Relaxed surfaces of Y3Co8Ge (P63/mmc)

Miller indices refer to the conventional cell with roughly a = 5.0 Å, c = 16.2 Å. A slab's termination, or an adsorbate's site, needn't be the most stable one. Unless it was free, the lattice is the bulk crystal's, which may come from another functional.

A (0001) slab (32 Co, 4 Ge and 12 Y atoms, net moment 44.8 μB), relaxed in r2SCAN:
48
Lattice="5.1092 0 0 0 8.8494 0 0 0 31.0116" pbc="T T F"
Y 2.555 1.503 8.001
Co 0 8.812 7.965
Y 0 5.807 8.096
Co 0 1.596 9.501
Co 1.322 3.695 9.583
Co 3.787 3.695 9.583
Co 2.555 5.787 9.608
Co 1.333 8.042 9.568
Co 3.777 8.042 9.568
Y 2.555 1.458 11.382
Y 0 5.832 11.458
Co 0 8.823 11.468
Ge 0 2.88 11.626
Ge 2.555 7.365 11.623
Co 2.555 4.474 11.67
Co 0 1.381 13.518
Co 1.285 3.677 13.523
Co 3.824 3.677 13.523
Co 2.555 5.887 13.542
Co 1.237 8.115 13.5
Co 3.872 8.115 13.5
Y 2.555 1.466 14.844
Y 0 5.907 14.874
Co 0 0.001 15.527
Co 2.555 4.424 15.485
Y 2.555 7.367 16.137
Y 0 2.958 16.168
Co 1.269 0.747 17.489
Co 3.84 0.747 17.489
Co 2.555 3.044 17.494
Co 1.317 5.159 17.512
Co 3.792 5.159 17.512
Co 0 7.387 17.47
Co 0 8.8 19.341
Ge 2.555 1.544 19.385
Ge 0 5.91 19.389
Co 2.555 4.452 19.544
Y 0 2.967 19.63
Y 2.555 7.442 19.554
Co 1.233 0.73 21.429
Co 3.877 0.73 21.429
Co 1.222 5.232 21.443
Co 3.887 5.232 21.443
Co 0 7.488 21.404
Co 2.555 2.829 21.51
Y 2.555 7.467 22.916
Y 0 2.922 23.011
Co 2.555 4.463 23.047

A (10-12) slab (48 Co, 6 Ge and 18 Y atoms, net moment 66.5 μB), relaxed in r2SCAN:
72
Lattice="5.1092 0 0 0 18.0324 0 0 0 26.8657" pbc="T T F"
Co 0 2.965 8
Y 0 15.8 7.961
Co 1.239 5.188 8.1
Co 3.87 5.188 8.1
Y 2.555 7.816 8.195
Co 0 0.656 8.264
Y 2.555 2.226 8.762
Ge 0 11.718 8.812
Co 0 9.249 9.263
Co 1.334 13.68 9.324
Co 3.775 13.68 9.324
Co 0 6.849 9.454
Co 2.555 15.741 9.617
Co 0 4.224 9.889
Co 1.331 17.76 9.944
Co 3.778 17.76 9.944
Y 2.555 10.938 10.021
Ge 0 1.837 10.373
Y 2.555 5.441 10.485
Co 1.309 8.158 10.983
Co 3.8 8.158 10.983
Co 0 12.562 11.237
Y 0 15.608 11.175
Co 0 10.203 11.387
Co 2.555 1.24 11.551
Co 1.305 3.224 11.886
Co 3.804 3.224 11.886
Y 2.555 13.833 11.881
Co 2.555 16.861 11.97
Y 0 5.905 12.365
Ge 2.555 9.49 12.609
Y 0 0.47 12.927
Co 2.555 7.094 13.031
Co 1.273 11.552 13.03
Co 3.836 11.552 13.03
Co 2.555 4.673 13.433
Co 0 13.69 13.433
Co 2.555 2.253 13.834
Co 1.273 15.827 13.836
Co 3.836 15.827 13.836
Y 0 8.877 13.939
Ge 2.555 17.889 14.257
Y 0 3.442 14.501
Co 2.555 10.519 14.896
Co 1.305 6.123 14.979
Co 3.804 6.123 14.979
Y 2.555 13.547 14.985
Co 2.555 8.107 15.314
Co 0 17.176 15.479
Co 0 14.817 15.629
Y 0 11.771 15.691
Co 1.309 1.189 15.883
Co 3.8 1.189 15.883
Y 2.555 3.906 16.381
Ge 0 7.51 16.493
Y 2.555 16.441 16.845
Co 1.331 9.62 16.922
Co 3.778 9.62 16.922
Co 0 5.123 16.976
Co 2.555 11.638 17.249
Co 0 2.497 17.412
Co 1.334 13.699 17.542
Co 3.775 13.699 17.542
Co 0 0.097 17.603
Y 2.555 7.121 18.104
Ge 0 15.661 18.054
Co 0 8.69 18.602
Y 2.555 1.531 18.671
Co 1.239 4.159 18.765
Co 3.87 4.159 18.765
Co 0 6.382 18.866
Y 0 11.579 18.905
